Relaxed structures from a DFT study of these cases:
- interstitial Cl in Ni2Al3 (P-3m1)
- Cl on Al's site in Ni2Al3 (P-3m1)
- off-center Cl on Ni's site in Ni2Al3 (P-3m1)

They can include metastable forms and reference structures, such as a clean host or a free molecule. Learned potentials proposed many of the starting structures, and made any amorphous part.

A periodic cell (Al108ClNi72), relaxed in r2SCAN:
181
Lattice="0 0 14.5981 0 13.878 4.866 -12.0187 6.939 -4.866" pbc="T T T"
Al -8.022 4.644 -3.161
Al -9.851 8.025 -3.155
Al -11.998 11.743 -3.155
Ni -9.906 10.472 -2.336
Al -11.954 9.289 -1.407
Ni -8.019 4.63 -0.714
Ni -4.042 4.642 -0.732
Ni -9.989 8.14 -0.726
Ni -5.993 8.09 -0.706
Ni -11.967 11.565 -0.726
Ni -8.022 11.56 -0.71
Ni -10.012 15.052 -0.706
Al -8.006 6.937 0.002
Al -3.991 6.929 0.012
Al -5.996 10.409 0.018
Al -12.017 13.885 0.002
Al -8.006 13.89 0.018
Al -10.016 17.366 0.012
Al -9.989 10.424 0.163
Ni -10.015 5.788 0.709
Ni -6.007 5.785 0.708
Ni -7.993 9.243 0.74
Ni -10.013 12.743 0.74
Ni -12.016 16.192 0.708
Cl -0.452 2.052 1.384
Al -8.009 4.629 1.709
Al -3.993 4.614 1.69
Al -10.007 8.078 1.73
Al -5.999 8.085 1.719
Al -1.992 8.078 1.705
Al -4.027 11.545 1.703
Al -8.002 11.571 1.724
Al -10.02 15.049 1.719
Al -6.037 15.027 1.703
Al -6.031 12.709 3.149
Al -4.048 2.366 3.184
Al -6.005 5.774 3.152
Al -2.017 5.772 3.16
Al -8.01 9.249 3.164
Al -4 9.238 3.152
Al -10.017 12.725 3.164
Al -8.022 16.204 3.152
Al -10.031 19.654 3.16
Ni -4.019 11.537 4.141
Ni -0.004 11.526 4.134
Ni -6.04 15.038 4.141
Ni -2.093 14.983 4.078
Ni -4.005 4.632 4.154
Ni -10.009 8.089 4.16
Ni -6.008 8.09 4.156
Ni -2.003 8.088 4.152
Ni -8.017 11.563 4.157
Ni -10.019 15.039 4.156
Ni -12.013 18.502 4.154
Al -4.067 13.843 4.761
Al -6.014 3.471 4.88
Al -2.009 3.469 4.889
Al -8.007 6.933 4.863
Al -4.006 6.94 4.869
Al -10.019 10.407 4.874
Al -6.013 10.4 4.867
Al -2.009 10.399 4.871
Al -8.022 13.879 4.867
Al -10.015 17.348 4.869
Al -6.02 17.347 4.871
Ni -2.015 12.724 5.548
Ni -4.01 16.18 5.548
Ni -6.002 5.782 5.577
Ni -1.998 5.781 5.575
Ni -4.007 9.245 5.578
Ni -8.012 9.25 5.576
Ni -10.017 12.723 5.576
Ni -6.025 12.713 5.572
Ni -12.015 16.198 5.577
Ni -8.019 16.194 5.578
Ni -0.013 2.306 5.706
Al -7.996 4.618 6.567
Al -4.006 4.624 6.579
Al -0.011 4.642 6.596
Al -10.017 8.094 6.572
Al -6.008 8.096 6.575
Al -1.999 8.097 6.575
Al -8.019 11.561 6.575
Al -4.009 11.573 6.568
Al -0.004 11.582 6.556
Al -2.402 14.804 6.649
Al -10.015 15.035 6.575
Al -6.004 15.028 6.568
Al -4.014 2.318 8.029
Al -6.004 5.782 8.016
Al -2.006 5.786 8.021
Al -12.012 9.256 8.037
Al -8.004 9.251 8.014
Al -4.002 9.26 8.017
Al -0.005 9.26 8.018
Al -10.012 12.729 8.014
Al -6.01 12.721 8.015
Al -1.978 12.658 8.05
Al -12.017 16.196 8.016
Al -8.003 16.191 8.017
Al -10.014 19.657 8.021
Al -0.001 2.313 8.068
Ni -4.008 4.632 9.018
Ni -0.003 4.635 9.026
Ni -9.98 8.058 8.983
Ni -6.002 8.103 9.016
Ni -2.006 8.098 9.014
Ni -8.01 11.566 9.006
Ni -4.006 11.564 9.02
Ni -10.005 15.038 9.016
Ni -6.01 15.035 9.02
Ni -12.015 18.499 9.018
Ni -8.012 18.5 9.014
Ni -2.036 15.016 9.073
Al -10.056 10.385 9.639
Al -6.011 3.471 9.739
Al -2.007 3.47 9.736
Al -7.985 6.935 9.688
Al -4.004 6.942 9.734
Al -0.002 6.946 9.729
Al -6.011 10.409 9.723
Al -2.004 10.404 9.746
Al -12.008 13.904 9.688
Al -8.013 13.876 9.723
Al -4.013 13.874 9.737
Al -10.012 17.348 9.734
Al -0.004 13.873 9.755
Ni -10.042 5.831 10.435
Ni -6.004 5.784 10.435
Ni -2.005 5.788 10.436
Ni -4.01 9.251 10.44
Ni -6.002 12.726 10.443
Ni -12.015 16.195 10.435
Ni -8.015 16.189 10.44
Ni -10.012 19.656 10.436
Ni -0.001 2.312 10.457
Ni -8.055 9.285 10.46
Ni -10.009 12.669 10.46
Ni -2.008 12.712 10.462
Ni -4.017 16.192 10.462
Al -2 1.158 11.432
Al -4.005 4.631 11.437
Al -0.002 4.626 11.438
Al -6.008 8.09 11.433
Al -2.002 8.113 11.433
Al -7.933 11.611 11.421
Al -4.007 11.557 11.446
Al -0.002 11.567 11.445
Al -10.02 15.038 11.433
Al -6.017 15.038 11.446
Al -12.014 18.503 11.437
Al -2.025 15.022 11.478
Al -6.019 5.785 12.878
Al -2.014 5.834 12.863
Al -4.007 9.249 12.886
Al -7.905 9.254 12.928
Al -5.991 12.732 12.895
Al -2.003 12.713 12.895
Al -9.96 12.814 12.928
Al -8.015 16.192 12.886
Al -9.977 19.625 12.863
Ni -0.015 4.675 13.849
Ni -2.005 8.098 13.884
Ni -4.002 11.563 13.888
Ni -6.009 15.039 13.888
Ni -2.013 15.029 13.895
Ni -8.011 18.501 13.884
Al -2.048 3.485 14.356
Al -2.002 10.406 14.605
Al -4.012 13.875 14.6
Al -0.001 13.875 14.602
Ni -1.975 5.735 15.301
Ni -4 9.238 15.307
Ni -6.019 12.716 15.308
Ni -2.009 12.715 15.307
Ni -8.021 16.203 15.307
Ni -4.014 16.189 15.307
Al -0.003 9.243 17.744
Al -2.037 12.667 17.722
Al -4.07 16.189 17.722
Al -0.009 13.831 19.222

A periodic cell (Al107ClNi72), relaxed in r2SCAN:
180
Lattice="0 0 14.5981 0 13.878 4.866 -12.0187 6.939 -4.866" pbc="T T T"
Al -8.016 4.628 -3.16
Al -9.911 8.156 -3.115
Al -10.022 5.786 -1.709
Ni -2.033 1.174 -0.724
Ni -8.019 4.63 -0.718
Ni -4.009 4.621 -0.713
Ni -10.011 8.098 -0.713
Ni -6 8.095 -0.708
Ni -8.008 11.573 -0.708
Ni -10.021 15.034 -0.713
Al -6.019 3.475 -0.004
Al -8.01 6.941 -0.003
Al -4.002 6.935 0
Al -10.013 10.409 -0.003
Al -6.006 10.41 0.007
Al -8.014 13.884 0
Cl 0 0 0.277
Ni -4.029 2.326 0.722
Ni -10.016 5.783 0.709
Ni -6.01 5.785 0.709
Ni -8.013 9.252 0.717
Ni -10.014 12.72 0.709
Al -8.014 4.627 1.706
Al -4.007 4.634 1.711
Al 0 4.622 1.706
Al -10.015 8.096 1.711
Al -6.01 8.095 1.713
Al -2.003 8.093 1.711
Al -8.014 11.565 1.713
Al -4.028 11.552 1.698
Al -10.009 15.03 1.711
Al -6.011 15.035 1.711
Al -2.108 1.217 1.751
Al -10.015 5.782 3.148
Al -4.055 2.341 3.175
Al 0 2.306 3.157
Al -6.012 5.782 3.154
Al -2.003 5.782 3.153
Al -4.005 9.248 3.155
Al -8.014 9.251 3.158
Al -10.017 12.719 3.154
Al -6.012 12.725 3.155
Al -8.013 16.191 3.153
Ni -8.013 4.626 4.149
Ni 0 4.618 4.148
Ni 0 11.531 4.142
Ni -4.015 11.56 4.145
Ni -2.007 1.159 4.153
Ni -4.01 4.634 4.158
Ni -10.015 8.096 4.155
Ni -6.01 8.096 4.156
Ni -1.998 8.095 4.154
Ni -8.012 11.564 4.156
Ni -10.011 15.027 4.158
Ni -6.007 15.039 4.154
Al 0 0 4.879
Al -6.012 3.471 4.873
Al -2.006 3.47 4.863
Al -8.011 6.938 4.867
Al -4.004 6.945 4.866
Al 0 6.928 4.862
Al -10.015 10.41 4.867
Al -6.013 10.406 4.87
Al -2.005 10.402 4.862
Al -8.007 13.877 4.866
Al -4.013 13.88 4.862
Al -10.016 17.345 4.863
Ni -4.005 2.313 5.583
Ni 0 2.312 5.575
Ni -10.012 5.78 5.565
Ni -6.005 5.785 5.577
Ni -2.005 5.781 5.575
Ni -8.018 9.249 5.584
Ni 0 9.226 5.588
Ni -4.006 9.258 5.577
Ni -10.012 12.724 5.577
Ni -6.004 12.719 5.577
Ni -2.003 12.722 5.577
Ni -8.015 16.191 5.575
Al -2.003 1.157 6.577
Al -7.991 4.613 6.564
Al -4.005 4.626 6.579
Al 0 4.624 6.572
Al -10.031 8.087 6.578
Al -6.007 8.096 6.577
Al -2.01 8.091 6.577
Al 0 11.444 6.617
Al -8.011 11.566 6.577
Al -4.003 11.567 6.572
Al -10.015 15.036 6.579
Al -6.016 15.031 6.577
Al -4.005 2.312 8.024
Al 0 2.314 8.014
Al -9.962 5.751 7.984
Al -6.007 5.786 8.021
Al -2.002 5.78 8.02
Al 0 9.195 8.041
Al -8.009 9.254 8.023
Al -4.006 9.252 8.019
Al -10.012 12.722 8.021
Al -6.009 12.721 8.019
Al -1.997 12.725 8.023
Al -8.014 16.194 8.02
Ni -2.004 1.157 9.021
Ni -8.004 4.621 9.011
Ni -4.006 4.625 9.022
Ni 0 4.625 9.015
Ni -9.986 8.113 9.008
Ni -6.012 8.1 9.02
Ni -2.008 8.088 9.024
Ni -8.01 11.56 9.02
Ni -3.999 11.569 9.014
Ni 0 11.56 9.019
Ni -10.016 15.035 9.022
Ni -6.018 15.034 9.024
Al 0 0 9.715
Al -6.005 3.467 9.736
Al -2.003 3.471 9.733
Al -8.006 6.941 9.728
Al -4.012 6.938 9.732
Al 0 6.936 9.739
Al -10.011 10.413 9.728
Al -6 10.414 9.728
Al -2.002 10.406 9.729
Al -8.016 13.874 9.732
Al -4.008 13.88 9.729
Al -10.015 17.347 9.733
Ni -4.001 2.31 10.45
Ni 0 2.317 10.431
Ni -10.016 5.783 10.443
Ni -6.015 5.78 10.443
Ni -2.007 5.785 10.443
Ni -4.004 9.252 10.441
Ni 0 9.253 10.449
Ni -10.021 12.718 10.443
Ni -6.009 12.724 10.441
Ni -2.003 12.722 10.441
Ni -8.012 16.186 10.443
Ni -7.99 9.265 10.454
Al -1.988 1.148 11.444
Al -4.008 4.627 11.444
Al 0 4.651 11.43
Al -6.002 8.092 11.443
Al -2.004 8.097 11.445
Al -8.012 11.573 11.443
Al -4.005 11.566 11.438
Al 0 11.565 11.443
Al -10.015 15.032 11.444
Al -6.009 15.034 11.445
Al -4.009 2.315 12.889
Al 0 2.375 12.85
Al -6.01 5.782 12.885
Al -2.007 5.783 12.887
Al -7.963 9.28 12.907
Al -4.005 9.255 12.886
Al 0 9.254 12.89
Al -10.016 12.721 12.885
Al -6.007 12.721 12.886
Al -2.004 12.721 12.88
Al -8.014 16.187 12.887
Ni 0 4.636 13.877
Ni -2.002 8.096 13.888
Ni -4.005 11.565 13.881
Ni 0 11.565 13.887
Ni -6.009 15.035 13.888
Al -2.008 3.474 14.594
Al 0 6.943 14.602
Al -2.004 10.408 14.599
Al -4.007 13.877 14.599
Al -10.014 17.341 14.594
Ni 0 2.313 15.309
Ni -1.998 5.779 15.309
Ni -4.006 9.247 15.309
Ni 0 9.258 15.316
Ni -6.013 12.724 15.309
Ni -2.007 12.719 15.297
Ni -8.013 16.197 15.309
Al 0 11.583 16.31
Al -2.057 12.69 17.716
Al 0 9.248 17.755

A periodic cell (Al107ClNi72), relaxed in r2SCAN:
180
Lattice="0 0 14.5981 0 13.878 4.866 -12.0187 6.939 -4.866" pbc="T T T"
Al -8.014 4.631 -3.154
Al -9.923 8.023 -3.162
Cl -11.815 9.689 -2.122
Ni -2.003 1.159 -0.704
Ni -4.012 4.631 -0.715
Ni -9.943 8.05 -0.673
Ni -6.012 8.096 -0.709
Ni -12.017 11.584 -0.71
Ni -8.019 11.562 -0.708
Ni -10.013 15.039 -0.711
Al -6.009 3.468 -0.002
Al -7.999 6.923 0.022
Al -4.011 6.942 0.002
Al -8.009 13.88 0.008
Al -10.016 17.344 0
Al -9.987 10.398 0.132
Ni -3.998 2.315 0.713
Ni -6.004 5.777 0.714
Ni -7.995 9.244 0.726
Ni -10.015 12.717 0.71
Al -4.012 4.62 1.708
Al -10.018 8.075 1.725
Al -6.001 8.093 1.716
Al -1.997 8.101 1.706
Al -7.989 11.572 1.721
Al -4.005 11.565 1.713
Al -10.02 15.031 1.709
Al -6.009 15.036 1.713
Al -3.991 2.312 3.164
Al -6.01 5.782 3.156
Al -2.04 5.803 3.159
Al -4.003 9.249 3.155
Al -12.017 9.255 3.16
Al -8.012 9.252 3.158
Al -10.014 12.718 3.151
Al -6.003 12.724 3.158
Al -8.014 16.193 3.153
Al -10.025 19.653 3.165
Ni -8.01 4.626 4.155
Ni -4.006 4.624 4.157
Ni -10.017 8.095 4.159
Ni -6.008 8.094 4.155
Ni -2.005 8.095 4.154
Ni -8.01 11.566 4.156
Ni -4.005 11.562 4.154
Ni 0 11.564 4.155
Ni -10.014 15.033 4.151
Ni -6.009 15.035 4.154
Ni -8.015 18.503 4.156
Al -0.006 0.015 4.835
Al -2.023 3.445 4.922
Al -6.011 3.471 4.865
Al -8.012 6.939 4.865
Al -4.008 6.939 4.871
Al 0 6.937 4.854
Al -10.014 10.409 4.868
Al -6.007 10.408 4.867
Al -2.003 10.405 4.865
Al -8.01 13.879 4.866
Al -4.009 13.874 4.855
Al -10.016 17.343 4.867
Ni -0.004 2.308 5.616
Ni -10.015 5.781 5.579
Ni -6.01 5.784 5.58
Ni -2.004 5.771 5.575
Ni 0 9.249 5.576
Ni -8.01 9.252 5.577
Ni -4.006 9.252 5.578
Ni -10.012 12.724 5.571
Ni -6.009 12.722 5.578
Ni -2.002 12.714 5.578
Ni -8.009 16.19 5.576
Ni -10.02 19.646 5.591
Al -8.013 4.627 6.578
Al -4.018 4.622 6.581
Al -0.007 4.627 6.582
Al -10.009 8.093 6.578
Al -6.008 8.095 6.577
Al -1.999 8.091 6.574
Al -8.008 11.566 6.576
Al -4.004 11.568 6.579
Al -0.002 11.555 6.579
Al -10.017 15.04 6.573
Al -6.001 15.036 6.579
Al -2.051 14.991 6.589
Al -8.01 18.498 6.58
Al -6.008 5.78 8.021
Al -2.006 5.78 8.018
Al -0.001 9.247 8.021
Al -8.003 9.253 8.017
Al -4.004 9.253 8.019
Al -10.004 12.733 8.009
Al -6.007 12.723 8.021
Al -1.997 12.721 8.031
Al -8.006 16.189 8.019
Al -10.015 19.652 8.026
Ni -2.002 1.156 9.024
Ni -4.007 4.625 9.021
Ni 0 4.625 9.021
Ni -10.012 8.098 9.024
Ni -6.008 8.096 9.02
Ni -2.005 8.093 9.017
Ni -12.017 11.582 9.004
Ni -8.003 11.572 9.015
Ni -4.007 11.561 9.023
Ni -0.001 11.558 9.024
Ni -10.006 15.041 9.014
Ni -6.008 15.035 9.023
Ni -2.077 14.987 9.063
Al 0 0 9.735
Al -2.004 3.47 9.734
Al -8.002 6.93 9.698
Al -4.008 6.939 9.733
Al 0 6.939 9.726
Al -10.003 10.425 9.653
Al -6.011 10.406 9.734
Al -2.004 10.404 9.735
Al -8.01 13.882 9.736
Al -10.015 17.35 9.732
Al -4.023 13.862 9.755
Ni -4.007 2.313 10.445
Ni 0 2.314 10.44
Ni -6.008 5.781 10.443
Ni -2.006 5.785 10.438
Ni -4.009 9.249 10.442
Ni -0.001 9.25 10.442
Ni -8.025 9.251 10.444
Ni -10.017 12.731 10.438
Ni -6.017 12.715 10.447
Ni -8.013 16.195 10.442
Ni -2.006 12.707 10.457
Ni -4.028 16.184 10.459
Al -4.01 4.625 11.442
Al 0.001 4.639 11.437
Al -6.017 8.093 11.443
Al -2.003 8.099 11.44
Al -8.017 11.557 11.439
Al -4.01 11.558 11.447
Al -0.003 11.572 11.443
Al -10.022 15.046 11.436
Al -6.019 15.032 11.449
Al -2.008 15.019 11.456
Al 0 2.317 12.85
Al -6.011 5.782 12.887
Al -2.014 5.788 12.877
Al -8.012 9.254 12.897
Al -4.013 9.25 12.886
Al -0.001 9.27 12.88
Al -6.014 12.719 12.889
Al -2.006 12.714 12.892
Al -9.973 12.76 12.892
Al -8.015 16.188 12.887
Al -4.01 16.19 12.891
Al -10.019 19.659 12.886
Ni -2.013 8.102 13.881
Ni -4.01 11.565 13.889
Ni -0.001 11.568 13.889
Ni -6.011 15.032 13.889
Ni -8.012 18.499 13.885
Al -2.014 3.485 14.549
Al -0.001 6.976 14.508
Al -6.008 10.41 14.596
Al -2.006 10.41 14.599
Al -4.006 13.878 14.597
Al -6.011 17.347 14.6
Al -12.017 20.809 14.592
Ni -0.013 2.306 15.195
Ni -2.006 5.791 15.304
Ni -4.006 9.254 15.309
Ni -0.001 9.261 15.306
Ni -6.008 12.723 15.313
Ni -2.004 12.721 15.312
Ni -8.012 16.193 15.311
Ni -10.016 19.65 15.307
Al -0.001 4.865 16.257
Al -0.001 11.567 16.31
Al -2.009 15.032 16.311
Al -0.001 9.254 17.752
Al -2.002 12.722 17.754
Al -4.011 16.191 17.752

A periodic cell (Al108ClNi71), relaxed in r2SCAN:
180
Lattice="0 0 14.5981 0 13.878 4.866 -12.0187 6.939 -4.866" pbc="T T T"
Al -8.022 4.643 -3.163
Al -9.789 7.965 -3.126
Ni -8.013 4.627 -0.715
Ni -4.036 4.643 -0.732
Ni -10 8.087 -0.689
Ni -6.01 8.096 -0.715
Ni -8.007 11.568 -0.713
Ni -10.016 15.033 -0.715
Al -6.005 3.467 0.004
Al -8.006 6.935 0.002
Al -4.002 6.936 0.004
Al -6.005 10.407 0.008
Al -8.012 13.882 0.008
Al -10.016 17.353 0.004
Al -10 10.418 0.051
Ni -3.966 2.313 0.698
Ni -6.009 5.783 0.707
Ni -8.006 9.25 0.721
Ni -10.014 12.728 0.721
Cl 0 2.313 1.408
Al -8.007 4.623 1.711
Al -3.997 4.621 1.69
Al 0 4.887 1.74
Al -10 8.086 1.74
Al -6.004 8.092 1.711
Al -1.994 8.079 1.703
Al -8.01 11.567 1.714
Al -4.022 11.553 1.702
Al -10.016 15.041 1.711
Al -6.028 15.027 1.702
Al -6.005 5.78 3.149
Al -3.999 9.243 3.149
Al -6.021 12.715 3.148
Al -8.017 16.202 3.149
Al -4.022 2.351 3.173
Al -2.044 5.777 3.173
Al -8.006 9.254 3.158
Al -10.011 12.727 3.158
Al -10.041 19.628 3.173
Al 0 2.313 3.529
Ni 0 11.531 4.134
Ni -4.008 11.551 4.147
Ni -6.023 15.04 4.147
Ni -2.058 15.003 4.113
Ni -8.01 4.623 4.151
Ni -4.012 4.629 4.153
Ni 0 4.643 4.177
Ni -10.005 8.089 4.165
Ni -6.006 8.095 4.151
Ni -2.003 8.094 4.151
Ni -8.011 11.566 4.154
Ni -10.014 15.038 4.151
Al -4.043 13.857 4.795
Al -2.019 3.479 4.917
Al -8.005 6.935 4.863
Al -4.007 6.943 4.874
Al 0 6.947 4.868
Al -10.014 10.409 4.875
Al -6.007 10.406 4.867
Al -2.003 10.414 4.87
Al -8.014 13.881 4.867
Al -10.012 17.345 4.874
Ni -6.004 5.779 5.574
Ni -2.005 5.789 5.587
Ni -8.005 9.251 5.571
Ni -4.001 9.256 5.574
Ni 0 9.252 5.573
Ni -10.013 12.729 5.571
Ni -6.015 12.718 5.569
Ni -1.983 12.756 5.564
Ni -8.006 16.193 5.574
Ni -10.01 19.656 5.587
Ni 0 2.313 5.741
Al -4.009 4.628 6.58
Al 0 4.645 6.606
Al -10.014 8.095 6.573
Al -5.991 8.088 6.568
Al -2.003 8.102 6.577
Al -8.012 11.565 6.572
Al -3.997 11.582 6.569
Al 0 11.575 6.556
Al -2.229 14.904 6.606
Al -5.99 15.035 6.569
Al -10.013 15.054 6.568
Al -5.998 5.776 8.014
Al -2.008 5.788 8.024
Al -7.966 9.243 7.996
Al -4.002 9.263 8.015
Al 0 9.257 8.016
Al -6.001 12.726 8.011
Al -1.978 12.689 8.039
Al -10 12.767 7.996
Al -8.001 16.189 8.015
Al -10.014 19.654 8.024
Al 0 2.313 8.081
Ni -4.007 4.627 9.02
Ni 0 4.639 9.031
Ni -9.961 8.064 8.979
Ni -5.996 8.101 9.013
Ni -2.004 8.099 9.017
Ni -7.983 11.582 9
Ni -4.005 11.566 9.017
Ni 0 11.559 9.019
Ni -10.005 15.043 9.013
Ni -6.008 15.035 9.017
Ni -2.018 15.026 9.043
Al -9.984 10.427 9.504
Al -2.004 3.47 9.741
Al -7.976 6.918 9.661
Al -4.005 6.942 9.733
Al 0 6.948 9.729
Al -6.014 10.406 9.737
Al -2.007 10.406 9.74
Al -8.017 13.875 9.737
Al -4.013 13.874 9.734
Al -10.012 17.347 9.733
Al -6.013 17.346 9.74
Al 0 13.86 9.783
Ni -10.036 5.817 10.431
Ni -6.003 5.779 10.435
Ni -2.006 5.79 10.437
Ni -8.053 9.252 10.431
Ni -4.012 9.254 10.44
Ni 0 9.258 10.44
Ni -10.036 12.686 10.431
Ni -6.009 12.722 10.439
Ni -8.013 16.185 10.44
Ni -10.011 19.655 10.437
Ni 0 2.313 10.461
Ni -2.008 12.717 10.453
Ni -4.013 16.189 10.453
Al -4.006 4.626 11.438
Al 0 4.627 11.439
Al -6.029 8.096 11.435
Al -2.006 8.115 11.434
Al -8.021 11.56 11.422
Al -4.012 11.562 11.443
Al 0 11.562 11.446
Al -10.025 15.018 11.435
Al -6.014 15.031 11.443
Al -7.997 18.492 11.434
Al -2.019 15.025 11.472
Al 0 2.313 12.898
Al -6.018 5.787 12.877
Al -2.018 5.828 12.862
Al -7.997 9.29 12.905
Al -4.018 9.25 12.881
Al 0 9.265 12.88
Al -9.974 12.716 12.905
Al -6.013 12.719 12.882
Al -2.005 12.715 12.89
Al -8.02 16.182 12.881
Al -4.013 16.193 12.89
Al -9.984 19.625 12.862
Ni 0 4.689 13.845
Ni -2.014 8.104 13.879
Ni -4.009 11.562 13.883
Ni 0 11.564 13.886
Ni -6.013 15.034 13.883
Ni -2.014 15.028 13.897
Ni -8.01 18.49 13.879
Al -2.035 3.488 14.37
Al 0 6.981 14.528
Al -2.006 10.408 14.599
Al -4.014 13.874 14.595
Al 0 13.877 14.607
Al -6.011 17.345 14.599
Ni -1.983 5.747 15.297
Ni -4.005 9.246 15.306
Ni 0 9.259 15.301
Ni -6.015 12.718 15.306
Ni -2.008 12.716 15.303
Ni -8.018 16.195 15.306
Ni -4.014 16.19 15.303
Al 0 11.565 16.304
Al -2.004 15.034 16.305
Al 0 9.242 17.743
Al -2.035 12.686 17.728
Al -4.053 16.182 17.728
Al 0 13.841 19.236
